Relaxed structures: C2/m CuAl(10-1) on R-3c Al2O3(0001)

2 cells of CuAl(10-1) on 4 of Al2O3(0001), with [010] along [10-10]; the film is strained by +1.2% and −3.0% in the plane and +0.8% along its normal. The learned potential PET-MAD placed the film on the substrate, for up to three pairs of terminations. DFT then relaxed up to 6 Å on each side of the interface, with the rest of the substrate held and the rest of the film rigid, and the same atoms of each slab alone.

The interface (104 Al, 40 Cu and 96 O atoms), relaxed in r2SCAN+rVV10:
240
Lattice="0 8.2256 0 -9.4981 0 0 0 0 43.2" pbc="T T F"
Al -4.748 2.742 6.663
Al 0.001 2.742 6.663
Al -7.123 6.855 6.663
Al -2.374 6.855 6.663
O -6.249 0.062 6.855
O -1.5 0.062 6.855
O -8.694 1.268 6.856
O -3.945 1.268 6.856
O -6.427 2.781 6.855
O -1.678 2.781 6.855
O -8.623 4.175 6.855
O -3.874 4.175 6.855
O -6.32 5.381 6.856
O -1.571 5.381 6.856
O -8.802 6.894 6.855
O -4.053 6.894 6.855
Al -7.123 1.37 7.738
Al -2.374 1.37 7.738
Al -4.749 5.483 7.738
Al 0 5.483 7.738
Al -4.749 0 8.002
Al 0 0 8.002
Al -7.123 4.112 8.002
Al -2.374 4.112 8.002
O -7.861 0.089 9.002
O -3.112 0.089 9.002
O -5.646 1.371 9.003
O -0.896 1.371 9.003
O -7.864 2.649 9.002
O -3.115 2.649 9.002
O -5.486 4.202 9.002
O -0.737 4.202 9.002
O -8.02 5.484 9.003
O -3.271 5.484 9.003
O -5.489 6.762 9.002
O -0.74 6.762 9.002
Al -4.749 2.741 9.877
Al 0 2.741 9.877
Al -7.123 6.854 9.877
Al -2.375 6.854 9.877
Al -7.124 1.371 10.334
Al -2.375 1.371 10.334
Al -4.749 5.484 10.334
Al 0 5.484 10.334
O -8.771 1.482 11.179
O -4.022 1.482 11.179
O -6.203 2.742 11.179
O -1.454 2.742 11.179
O -8.771 4.001 11.179
O -4.022 4.001 11.179
O -6.396 5.595 11.179
O -1.647 5.595 11.179
O -8.578 6.855 11.179
O -3.829 6.855 11.179
O -6.396 8.114 11.179
O -1.647 8.114 11.179
Al -4.749 0 12.017
Al 0 0 12.017
Al -7.124 4.113 12.017
Al -2.375 4.113 12.017
Al -4.749 2.742 12.5
Al 0 2.742 12.5
Al -7.124 6.855 12.5
Al -2.375 6.855 12.5
O -8.044 0 13.338
O -3.295 0 13.338
O -5.476 1.26 13.338
O -0.727 1.26 13.338
O -7.851 2.853 13.338
O -3.102 2.853 13.338
O -5.669 4.113 13.338
O -0.92 4.113 13.338
O -7.851 5.372 13.338
O -3.102 5.372 13.338
O -5.476 6.966 13.338
O -0.727 6.966 13.338
Al -7.124 1.371 14.176
Al -2.375 1.371 14.176
Al -4.749 5.484 14.176
Al 0 5.484 14.176
Al -4.749 0 14.659
Al 0 0 14.659
Al -7.124 4.113 14.659
Al -2.375 4.113 14.659
O -6.396 0.111 15.497
O -1.647 0.111 15.497
O -8.578 1.371 15.497
O -3.829 1.371 15.497
O -6.396 2.631 15.497
O -1.647 2.631 15.497
O -8.771 4.224 15.497
O -4.022 4.224 15.497
O -6.203 5.484 15.497
O -1.454 5.484 15.497
O -8.771 6.743 15.497
O -4.022 6.743 15.497
Al -4.749 2.742 16.335
Al 0 2.742 16.335
Al -7.124 6.855 16.335
Al -2.375 6.855 16.335
Al -7.124 1.371 16.817
Al -2.375 1.371 16.817
Al -4.749 5.484 16.817
Al 0 5.484 16.817
O -5.476 1.482 17.655
O -0.727 1.482 17.655
O -8.044 2.742 17.655
O -3.295 2.742 17.655
O -5.476 4.001 17.655
O -0.727 4.001 17.655
O -7.851 5.595 17.655
O -3.102 5.595 17.655
O -5.669 6.855 17.655
O -0.92 6.855 17.655
O -7.851 8.114 17.655
O -3.102 8.114 17.655
Al -9.491 -0.001 18.498
Al -7.124 4.121 18.487
Al -2.371 4.117 18.472
Al -4.757 8.224 18.477
Al -9.477 2.75 18.985
Al -4.761 2.747 18.974
Al -2.363 6.836 18.976
Al -7.128 6.856 18.99
O -6.226 0.019 19.818
O -1.462 0.009 19.807
O -4.006 1.244 19.801
O -6.397 2.83 19.8
O -1.654 2.817 19.79
O -3.834 4.113 19.848
O -8.593 4.154 19.814
O -6.4 5.377 19.813
O -1.644 5.361 19.815
O -8.777 1.249 19.86
O -3.978 6.939 19.857
O -8.742 6.951 19.876
Al -2.374 1.357 20.62
Al -7.121 1.385 20.803
Al -4.777 5.477 20.778
Al -0.029 5.478 20.839
Al -7.151 4.104 21.063
Al -2.343 4.072 21.053
Al -4.733 8.207 21.076
Al -0.005 8.219 21.125
O -7.867 2.679 21.875
O -0.78 4.144 21.915
O -5.551 4.208 21.906
O -5.457 6.795 21.868
O -0.734 6.806 21.906
O -5.599 1.292 21.956
O -3.14 2.607 21.959
O -3.104 0.115 22.061
O -0.952 1.355 22.062
O -3.144 5.338 22.121
O -7.981 5.383 22.149
O -7.966 0.109 22.162
Al -9.446 2.786 22.636
Al -4.873 2.762 22.587
Al -7.019 6.849 22.631
Al -2.272 6.847 22.682
Al -2.445 1.429 23.305
Al -3.114 4.769 23.946
Cu -5.603 4.785 24.125
Al -8.072 0.657 24.161
Cu -5.544 0.751 24.157
Al -8.131 4.884 24.155
Cu -9.234 2.754 25.016
Cu -6.861 2.776 24.965
Al -4.494 6.834 25.03
Cu -6.838 6.876 25.002
Cu -2.166 6.841 25.094
Cu -9.233 6.893 25.143
Al -4.512 2.788 25.168
Cu -2.139 2.82 25.245
Al -0.918 0.692 25.819
Al -0.874 4.841 25.844
Cu -3.487 0.693 25.986
Cu -3.47 4.794 26.331
Al -6 0.677 26.461
Al -6.018 4.831 26.468
Al -7.748 2.753 27.198
Al -7.765 6.878 27.219
Cu -0.771 2.765 27.362
Cu -0.838 6.868 27.389
Al -3.385 6.895 27.61
Al -3.363 2.729 27.698
Cu -2.103 0.703 28.333
Cu -2.083 4.813 28.405
Al -9.274 0.687 28.453
Cu -4.514 0.693 28.505
Al -9.271 4.827 28.48
Cu -4.515 4.819 28.552
Cu -6.961 0.704 28.666
Cu -6.963 4.806 28.672
Al -5.676 2.755 29.329
Al -5.676 6.868 29.329
Cu -8.246 2.75 29.614
Cu -8.246 6.863 29.614
Al -1.279 2.769 29.821
Al -1.279 6.882 29.821
Al -3.047 0.684 30.611
Al -3.047 4.797 30.611
Cu -5.578 0.701 30.817
Cu -5.578 4.814 30.817
Al -8.152 0.695 31.103
Al -8.152 4.808 31.103
Cu -6.856 2.754 31.74
Cu -6.856 6.867 31.74
Cu -9.294 2.753 31.889
Cu -9.294 6.865 31.889
Cu -2.227 2.749 32.048
Al -4.547 2.751 31.979
Al -4.547 6.864 31.979
Cu -2.227 6.862 32.048
Al -0.901 0.694 32.77
Al -0.901 4.807 32.77
Cu -3.488 0.696 33.013
Cu -3.488 4.809 33.013
Al -6.081 0.697 33.232
Al -6.081 4.81 33.232
Al -7.879 2.753 33.966
Al -7.879 6.865 33.966
Cu -0.834 2.752 34.182
Cu -0.834 6.865 34.182
Al -3.372 2.752 34.601
Al -3.372 6.865 34.601
Cu -2.145 0.696 35.233
Cu -2.145 4.809 35.233
Cu -4.59 0.696 35.257
Cu -4.59 4.809 35.257
Cu -7.003 0.694 35.48
Cu -7.003 4.807 35.48
Al -9.347 0.694 35.631
Al -9.347 4.807 35.631
Al -5.776 2.75 35.91
Al -5.776 6.863 35.91
Cu -8.282 2.751 36.353
Cu -8.282 6.864 36.353
Al -1.341 2.751 36.582
Al -1.341 6.863 36.582

The strained slab of C2/m CuAl(10-1) alone (40 Al and 40 Cu atoms), relaxed in r2SCAN+rVV10:
80
Lattice="0 8.2256 0 -9.4981 0 0 0 0 25.92" pbc="T T F"
Al -2.874 0.732 6.544
Al -2.874 4.845 6.544
Cu -5.417 0.732 6.782
Cu -5.417 4.844 6.782
Al -7.927 0.732 7.226
Al -7.927 4.845 7.226
Al -4.355 2.788 7.547
Al -4.355 6.901 7.547
Cu -6.709 2.788 7.667
Cu -6.709 6.901 7.667
Cu -9.123 2.788 7.883
Cu -9.123 6.901 7.883
Cu -2.065 2.788 7.954
Cu -2.065 6.901 7.954
Al -0.848 0.732 8.601
Al -0.848 4.845 8.601
Cu -3.384 0.732 8.983
Cu -3.384 4.845 8.983
Al -5.826 0.731 9.184
Al -5.826 4.843 9.184
Al -7.608 2.787 9.929
Al -7.608 6.9 9.929
Cu -0.714 2.789 10.156
Cu -0.714 6.902 10.156
Al -3.313 2.789 10.379
Al -3.313 6.902 10.379
Cu -1.999 0.736 11.123
Cu -1.999 4.849 11.123
Al -9.176 0.732 11.211
Al -9.176 4.845 11.211
Cu -4.421 0.732 11.284
Cu -4.421 4.845 11.284
Cu -6.861 0.729 11.396
Cu -6.861 4.842 11.396
Al -5.588 2.787 12.073
Al -5.588 6.9 12.073
Cu -8.158 2.782 12.358
Cu -8.158 6.895 12.358
Al -1.191 2.801 12.565
Al -1.191 6.914 12.565
Al -2.959 0.716 13.355
Al -2.959 4.829 13.355
Cu -5.49 0.733 13.561
Cu -5.49 4.846 13.561
Al -8.065 0.727 13.847
Al -8.065 4.84 13.847
Cu -6.768 2.786 14.484
Cu -6.768 6.899 14.484
Cu -9.207 2.785 14.633
Cu -9.207 6.897 14.633
Al -4.459 2.784 14.723
Al -4.459 6.896 14.723
Cu -2.139 2.781 14.792
Cu -2.139 6.894 14.792
Al -0.814 0.727 15.514
Al -0.814 4.839 15.514
Cu -3.4 0.728 15.757
Cu -3.4 4.841 15.757
Al -5.993 0.729 15.976
Al -5.993 4.842 15.976
Al -7.791 2.785 16.71
Al -7.791 6.898 16.71
Cu -0.746 2.784 16.926
Cu -0.746 6.897 16.926
Al -3.284 2.784 17.345
Al -3.284 6.897 17.345
Cu -4.502 0.728 18.001
Cu -2.057 0.728 17.977
Cu -4.502 4.841 18.001
Cu -2.057 4.841 17.977
Cu -6.915 0.727 18.224
Cu -6.915 4.839 18.224
Al -9.259 0.726 18.375
Al -9.259 4.839 18.375
Al -5.688 2.782 18.654
Al -5.688 6.895 18.654
Cu -8.194 2.783 19.097
Cu -8.194 6.896 19.097
Al -1.254 2.783 19.326
Al -1.254 6.896 19.326

The interface (104 Al, 40 Cu and 96 O atoms), relaxed in r2SCAN+rVV10:
240
Lattice="0 8.2256 0 -9.4981 0 0 0 0 44.8" pbc="T T F"
Al -4.748 2.742 7.216
Al 0.001 2.742 7.216
Al -7.123 6.855 7.216
Al -2.374 6.855 7.216
O -6.249 0.062 7.408
O -1.5 0.062 7.408
O -8.694 1.268 7.409
O -3.945 1.268 7.409
O -6.427 2.781 7.408
O -1.678 2.781 7.408
O -8.623 4.175 7.408
O -3.874 4.175 7.408
O -6.32 5.381 7.409
O -1.571 5.381 7.409
O -8.802 6.894 7.408
O -4.053 6.894 7.408
Al -7.123 1.37 8.291
Al -2.374 1.37 8.291
Al -4.749 5.483 8.291
Al 0 5.483 8.291
Al -4.749 0 8.555
Al 0 0 8.555
Al -7.123 4.112 8.555
Al -2.374 4.112 8.555
O -7.861 0.089 9.555
O -3.112 0.089 9.555
O -5.646 1.371 9.556
O -0.896 1.371 9.556
O -7.864 2.649 9.555
O -3.115 2.649 9.555
O -5.486 4.202 9.555
O -0.737 4.202 9.555
O -8.02 5.484 9.556
O -3.271 5.484 9.556
O -5.489 6.762 9.555
O -0.74 6.762 9.555
Al -4.749 2.741 10.43
Al 0 2.741 10.43
Al -7.123 6.854 10.43
Al -2.375 6.854 10.43
Al -7.124 1.371 10.887
Al -2.375 1.371 10.887
Al -4.749 5.484 10.887
Al 0 5.484 10.887
O -8.771 1.482 11.732
O -4.022 1.482 11.732
O -6.203 2.742 11.732
O -1.454 2.742 11.732
O -8.771 4.001 11.732
O -4.022 4.001 11.732
O -6.396 5.595 11.732
O -1.647 5.595 11.732
O -8.578 6.855 11.732
O -3.829 6.855 11.732
O -6.396 8.114 11.732
O -1.647 8.114 11.732
Al -4.749 0 12.57
Al 0 0 12.57
Al -7.124 4.113 12.57
Al -2.375 4.113 12.57
Al -4.749 2.742 13.053
Al 0 2.742 13.053
Al -7.124 6.855 13.053
Al -2.375 6.855 13.053
O -8.044 0 13.891
O -3.295 0 13.891
O -5.476 1.26 13.891
O -0.727 1.26 13.891
O -7.851 2.853 13.891
O -3.102 2.853 13.891
O -5.669 4.113 13.891
O -0.92 4.113 13.891
O -7.851 5.372 13.891
O -3.102 5.372 13.891
O -5.476 6.966 13.891
O -0.727 6.966 13.891
Al -7.124 1.371 14.729
Al -2.375 1.371 14.729
Al -4.749 5.484 14.729
Al 0 5.484 14.729
Al -4.749 0 15.212
Al 0 0 15.212
Al -7.124 4.113 15.212
Al -2.375 4.113 15.212
O -6.396 0.111 16.05
O -1.647 0.111 16.05
O -8.578 1.371 16.05
O -3.829 1.371 16.05
O -6.396 2.631 16.05
O -1.647 2.631 16.05
O -8.771 4.224 16.05
O -4.022 4.224 16.05
O -6.203 5.484 16.05
O -1.454 5.484 16.05
O -8.771 6.743 16.05
O -4.022 6.743 16.05
Al -4.749 2.742 16.888
Al 0 2.742 16.888
Al -7.124 6.855 16.888
Al -2.375 6.855 16.888
Al -7.124 1.371 17.371
Al -2.375 1.371 17.371
Al -4.749 5.484 17.371
Al 0 5.484 17.371
O -5.476 1.482 18.209
O -0.727 1.482 18.209
O -8.044 2.742 18.209
O -3.295 2.742 18.209
O -5.476 4.001 18.209
O -0.727 4.001 18.209
O -7.851 5.595 18.209
O -3.102 5.595 18.209
O -5.669 6.855 18.209
O -0.92 6.855 18.209
O -7.851 8.114 18.209
O -3.102 8.114 18.209
Al -9.494 0.006 19.039
Al -4.757 0.003 19.044
Al -2.374 4.111 19.024
Al -7.12 4.112 19.05
Al -9.473 2.746 19.537
Al -4.767 2.731 19.52
Al -7.127 6.859 19.534
Al -2.372 6.852 19.543
O -4.021 1.241 20.328
O -6.408 2.849 20.348
O -3.814 4.105 20.325
O -8.784 6.967 20.334
O -1.485 0.036 20.397
O -8.776 1.275 20.4
O -1.589 2.822 20.424
O -8.604 4.146 20.379
O -6.366 5.406 20.377
O -1.617 5.357 20.389
O -4.036 6.923 20.436
O -6.218 8.205 20.402
Al -2.44 1.376 21.291
Al -4.732 5.402 21.285
Al -9.453 5.529 21.323
Al -7.125 1.383 21.4
Al -2.345 4.083 21.611
Al -9.472 8.221 21.626
Al -7.118 4.144 21.651
Al -4.812 8.222 21.653
O -3.096 2.68 22.416
O -0.752 6.801 22.433
O -7.916 0.076 22.503
O -3.196 0.112 22.5
O -5.602 1.365 22.468
O -7.824 2.725 22.476
O -5.513 4.226 22.459
O -3.249 5.406 22.491
O -7.992 5.476 22.496
O -0.81 4.218 22.722
O -0.804 1.243 22.772
O -5.472 6.907 22.874
Al -4.747 2.765 23.001
Al -2.389 6.859 22.996
Al -9.373 2.733 23.169
Al -7.281 6.876 23.249
Cu -3.529 0.741 24.546
Cu -3.533 4.823 24.547
Al -0.948 4.814 24.541
Al -1 0.751 24.601
Al -4.895 6.884 24.676
Cu -2.246 2.794 25.417
Cu -2.364 6.887 25.398
Cu -9.387 6.894 25.497
Cu -9.366 2.784 25.582
Al -4.559 2.781 25.62
Cu -6.923 2.78 25.719
Cu -6.964 6.89 25.779
Al -8.175 0.719 26.181
Al -8.178 4.841 26.186
Cu -5.611 0.667 26.425
Cu -5.612 4.891 26.426
Al -3.121 0.72 26.853
Al -3.118 4.845 26.854
Al -1.369 2.781 27.621
Al -1.367 6.892 27.585
Cu -8.326 2.78 27.809
Cu -8.346 6.892 27.824
Al -5.714 2.778 28.03
Al -5.663 6.892 27.979
Cu -6.994 0.703 28.698
Cu -6.993 4.851 28.696
Al -9.332 0.726 28.825
Al -9.332 4.834 28.828
Cu -4.591 0.711 28.89
Cu -4.591 4.847 28.891
Cu -2.143 0.733 29.076
Cu -2.142 4.83 29.079
Al -3.458 2.78 29.686
Al -3.443 6.892 29.699
Cu -0.842 2.786 29.987
Cu -0.842 6.899 29.987
Al -7.809 2.767 30.194
Al -7.809 6.88 30.194
Al -6.041 0.739 30.984
Al -6.041 4.852 30.984
Cu -3.509 0.722 31.19
Cu -3.509 4.835 31.19
Al -0.935 0.728 31.476
Al -0.935 4.841 31.476
Cu -2.236 2.773 32.189
Cu -2.236 6.886 32.189
Cu -9.297 2.783 32.285
Al -4.545 2.784 32.303
Cu -9.297 6.896 32.285
Al -4.545 6.897 32.303
Cu -6.869 2.786 32.447
Cu -6.869 6.898 32.447
Al -8.205 0.728 33.144
Al -8.205 4.841 33.144
Cu -5.547 0.727 33.346
Cu -5.547 4.839 33.346
Al -3.011 0.721 33.629
Al -3.011 4.834 33.629
Al -1.226 2.779 34.39
Al -1.226 6.891 34.39
Cu -8.26 2.782 34.631
Cu -8.26 6.895 34.631
Al -5.675 2.781 34.925
Al -5.675 6.894 34.925
Cu -6.975 0.724 35.387
Cu -6.975 4.837 35.387
Cu -4.496 0.722 35.69
Cu -4.496 4.835 35.69
Cu -2.068 0.724 35.867
Cu -2.068 4.837 35.867
Al -9.216 0.725 36.071
Al -9.216 4.838 36.071
Al -3.323 2.78 36.407
Al -3.323 6.893 36.407
Cu -0.781 2.782 36.766
Cu -0.781 6.894 36.766
Al -7.716 2.781 37.127
Al -7.716 6.893 37.127
Al -5.974 0.723 37.619
Al -5.974 4.836 37.619

The strained slab of C2/m CuAl(10-1) alone (40 Al and 40 Cu atoms), relaxed in r2SCAN+rVV10:
80
Lattice="0 8.2256 0 -9.4981 0 0 0 0 26.88" pbc="T T F"
Cu -3.543 0.729 6.941
Cu -3.544 4.842 6.942
Al -1.057 0.729 7.304
Al -1.058 4.842 7.304
Al -4.66 2.785 7.638
Al -4.659 6.898 7.639
Cu -2.303 2.785 7.678
Cu -2.303 6.898 7.678
Cu -9.378 2.785 7.92
Cu -9.378 6.898 7.92
Cu -6.944 2.785 8.192
Cu -6.944 6.898 8.193
Al -8.157 0.729 8.589
Al -8.157 4.841 8.588
Cu -5.625 0.729 8.789
Cu -5.625 4.841 8.787
Al -3.198 0.729 9.264
Al -3.198 4.841 9.265
Al -1.401 2.784 9.944
Al -1.402 6.897 9.944
Cu -8.366 2.785 10.2
Cu -8.366 6.897 10.2
Al -5.679 2.784 10.371
Al -5.679 6.896 10.372
Cu -7.012 0.725 11.059
Cu -7.012 4.838 11.059
Al -9.354 0.728 11.184
Al -9.354 4.841 11.184
Cu -4.616 0.728 11.286
Cu -4.616 4.84 11.286
Cu -2.162 0.73 11.445
Cu -2.162 4.843 11.445
Al -3.458 2.784 12.047
Al -3.458 6.897 12.047
Cu -0.863 2.791 12.352
Cu -0.863 6.903 12.352
Al -7.83 2.772 12.559
Al -7.83 6.884 12.559
Al -6.062 0.744 13.35
Al -6.062 4.857 13.35
Cu -3.531 0.727 13.556
Cu -3.531 4.84 13.556
Al -0.956 0.733 13.842
Al -0.956 4.846 13.842
Cu -2.257 2.778 14.554
Cu -2.257 6.891 14.554
Cu -9.318 2.788 14.651
Al -4.566 2.789 14.669
Cu -9.318 6.901 14.651
Al -4.566 6.902 14.669
Cu -6.89 2.791 14.813
Cu -6.89 6.903 14.813
Al -8.226 0.733 15.51
Al -8.226 4.846 15.51
Cu -5.568 0.731 15.711
Cu -5.568 4.844 15.711
Al -3.032 0.726 15.994
Al -3.032 4.839 15.994
Al -1.247 2.784 16.756
Al -1.247 6.896 16.756
Cu -8.281 2.787 16.997
Cu -8.281 6.9 16.997
Al -5.696 2.786 17.291
Al -5.696 6.899 17.291
Cu -6.996 0.729 17.753
Cu -6.996 4.842 17.753
Cu -4.517 0.727 18.056
Cu -4.517 4.84 18.056
Cu -2.09 0.729 18.232
Cu -2.09 4.842 18.232
Al -9.237 0.73 18.436
Al -9.237 4.843 18.436
Al -3.344 2.785 18.772
Al -3.344 6.898 18.772
Cu -0.802 2.787 19.132
Cu -0.802 6.899 19.132
Al -7.738 2.785 19.492
Al -7.738 6.898 19.492
Al -5.995 0.728 19.984
Al -5.995 4.841 19.984

The interface (104 Al, 40 Cu and 96 O atoms), relaxed in r2SCAN+rVV10:
240
Lattice="0 8.2256 0 -9.4981 0 0 0 0 44.8" pbc="T T F"
Al -4.748 2.742 7.183
Al 0.001 2.742 7.183
Al -7.123 6.855 7.183
Al -2.374 6.855 7.183
O -6.249 0.062 7.375
O -1.5 0.062 7.375
O -8.694 1.268 7.375
O -3.945 1.268 7.375
O -6.427 2.781 7.374
O -1.678 2.781 7.374
O -8.623 4.175 7.375
O -3.874 4.175 7.375
O -6.32 5.381 7.375
O -1.571 5.381 7.375
O -8.802 6.894 7.374
O -4.053 6.894 7.374
Al -7.123 1.37 8.258
Al -2.374 1.37 8.258
Al -4.749 5.483 8.258
Al 0 5.483 8.258
Al -4.749 0 8.521
Al 0 0 8.521
Al -7.123 4.112 8.521
Al -2.374 4.112 8.521
O -7.861 0.089 9.522
O -3.112 0.089 9.522
O -5.646 1.371 9.523
O -0.896 1.371 9.523
O -7.864 2.649 9.521
O -3.115 2.649 9.521
O -5.486 4.202 9.522
O -0.737 4.202 9.522
O -8.02 5.484 9.523
O -3.271 5.484 9.523
O -5.489 6.762 9.521
O -0.74 6.762 9.521
Al -4.749 2.741 10.396
Al 0 2.741 10.396
Al -7.123 6.854 10.396
Al -2.375 6.854 10.396
Al -7.124 1.371 10.853
Al -2.375 1.371 10.853
Al -4.749 5.484 10.853
Al 0 5.484 10.853
O -8.771 1.482 11.699
O -4.022 1.482 11.699
O -6.203 2.742 11.699
O -1.454 2.742 11.699
O -8.771 4.001 11.699
O -4.022 4.001 11.699
O -6.396 5.595 11.699
O -1.647 5.595 11.699
O -8.578 6.855 11.699
O -3.829 6.855 11.699
O -6.396 8.114 11.699
O -1.647 8.114 11.699
Al -4.749 0 12.537
Al 0 0 12.537
Al -7.124 4.113 12.537
Al -2.375 4.113 12.537
Al -4.749 2.742 13.02
Al 0 2.742 13.02
Al -7.124 6.855 13.02
Al -2.375 6.855 13.02
O -8.044 0 13.858
O -3.295 0 13.858
O -5.476 1.26 13.858
O -0.727 1.26 13.858
O -7.851 2.853 13.858
O -3.102 2.853 13.858
O -5.669 4.113 13.858
O -0.92 4.113 13.858
O -7.851 5.372 13.858
O -3.102 5.372 13.858
O -5.476 6.966 13.858
O -0.727 6.966 13.858
Al -7.124 1.371 14.696
Al -2.375 1.371 14.696
Al -4.749 5.484 14.696
Al 0 5.484 14.696
Al -4.749 0 15.178
Al 0 0 15.178
Al -7.124 4.113 15.178
Al -2.375 4.113 15.178
O -6.396 0.111 16.017
O -1.647 0.111 16.017
O -8.578 1.371 16.017
O -3.829 1.371 16.017
O -6.396 2.631 16.017
O -1.647 2.631 16.017
O -8.771 4.224 16.017
O -4.022 4.224 16.017
O -6.203 5.484 16.017
O -1.454 5.484 16.017
O -8.771 6.743 16.017
O -4.022 6.743 16.017
Al -4.749 2.742 16.855
Al 0 2.742 16.855
Al -7.124 6.855 16.855
Al -2.375 6.855 16.855
Al -7.124 1.371 17.337
Al -2.375 1.371 17.337
Al -4.749 5.484 17.337
Al 0 5.484 17.337
O -5.476 1.482 18.175
O -0.727 1.482 18.175
O -8.044 2.742 18.175
O -3.295 2.742 18.175
O -5.476 4.001 18.175
O -0.727 4.001 18.175
O -7.851 5.595 18.175
O -3.102 5.595 18.175
O -5.669 6.855 18.175
O -0.92 6.855 18.175
O -7.851 8.114 18.175
O -3.102 8.114 18.175
Al -4.766 0.007 19.008
Al -7.127 4.116 19.01
Al -2.37 4.118 19.004
Al -9.487 8.223 19.005
Al -9.472 2.749 19.495
Al -4.77 2.755 19.504
Al -2.366 6.838 19.501
Al -7.133 6.861 19.5
O -1.471 0.021 20.325
O -4.006 1.255 20.325
O -6.402 2.832 20.317
O -1.659 2.829 20.322
O -8.587 4.133 20.317
O -6.377 5.39 20.304
O -8.781 6.958 20.301
O -6.19 8.224 20.333
O -8.776 1.279 20.361
O -3.825 4.122 20.409
O -1.659 5.37 20.363
O -3.968 6.931 20.448
Al -2.381 1.365 21.104
Al -9.465 5.486 21.334
Al -4.832 5.494 21.314
Al -7.103 1.366 21.36
Al -7.126 4.129 21.59
Al -2.343 4.092 21.604
Al -9.453 8.224 21.596
Al -4.772 8.213 21.646
O -7.896 0.069 22.448
O -5.521 4.213 22.403
O -0.767 4.16 22.42
O -0.724 6.817 22.378
O -5.584 1.323 22.477
O -7.781 2.705 22.462
O -7.965 5.458 22.456
O -5.456 6.808 22.543
O -3.114 0.143 22.584
O -0.883 1.374 22.572
O -3.109 2.614 22.567
O -3.163 5.346 22.818
Al -9.368 2.822 23.072
Al -4.888 2.766 23.08
Al -7.147 6.855 23.092
Al -2.276 6.87 23.078
Al -2.293 1.385 23.778
Al -3.419 4.645 24.516
Al -1.055 7.469 25.239
Al -1.132 3.42 25.297
Cu -8.097 3.353 25.368
Cu -8.017 7.475 25.44
Al -5.472 3.361 25.659
Al -5.58 7.484 25.808
Al -9.106 1.294 26.263
Cu -6.769 1.342 26.344
Al -9.095 5.444 26.292
Cu -6.779 5.39 26.319
Cu -1.976 1.328 26.445
Cu -4.381 1.294 26.514
Cu -1.963 5.421 26.517
Cu -4.404 5.455 26.579
Al -3.217 3.354 27.329
Al -3.173 7.496 27.26
Cu -0.628 3.339 27.638
Cu -0.646 7.475 27.622
Al -7.614 3.363 27.763
Al -7.647 7.498 27.843
Al -5.845 1.333 28.581
Al -5.878 5.435 28.59
Cu -3.286 1.31 28.793
Cu -3.293 5.428 28.797
Al -0.7 1.3 29.074
Al -0.705 5.421 29.069
Cu -2.01 3.362 29.769
Al -4.333 7.491 29.849
Cu -2.016 7.475 29.789
Cu -9.077 3.369 29.904
Al -4.335 3.369 29.882
Cu -9.089 7.479 29.915
Cu -6.654 3.377 30.023
Cu -6.649 7.49 30.054
Al -7.928 1.315 30.717
Al -7.928 5.428 30.717
Cu -5.358 1.32 31.002
Cu -5.358 5.433 31.002
Al -2.827 1.301 31.209
Al -2.827 5.413 31.209
Al -1.059 3.386 32
Al -1.059 7.499 32
Cu -8.025 3.369 32.206
Cu -8.025 7.482 32.206
Al -5.451 3.375 32.492
Al -5.451 7.488 32.492
Cu -6.744 1.316 33.106
Cu -6.744 5.429 33.106
Cu -4.299 1.318 33.282
Cu -4.299 5.431 33.282
Al -9.054 1.318 33.36
Al -9.054 5.431 33.36
Cu -1.893 1.32 33.489
Cu -1.893 5.433 33.489
Al -3.232 3.376 34.189
Al -3.232 7.489 34.189
Cu -0.556 3.374 34.328
Cu -0.556 7.487 34.328
Al -7.502 3.372 34.62
Al -7.502 7.484 34.62
Al -5.707 1.315 35.31
Al -5.707 5.427 35.31
Cu -3.292 1.318 35.784
Cu -3.292 5.43 35.784
Al -0.766 1.319 35.975
Al -0.766 5.432 35.975
Cu -1.973 3.374 36.35
Cu -1.973 7.487 36.35
Cu -9.035 3.375 36.605
Cu -9.035 7.488 36.605
Cu -6.603 3.375 36.869
Cu -6.603 7.488 36.869
Al -4.224 3.375 36.984
Al -4.224 7.488 36.984
Al -7.854 1.319 37.219
Al -7.854 5.432 37.219
Cu -5.384 1.319 37.662
Cu -5.384 5.432 37.662
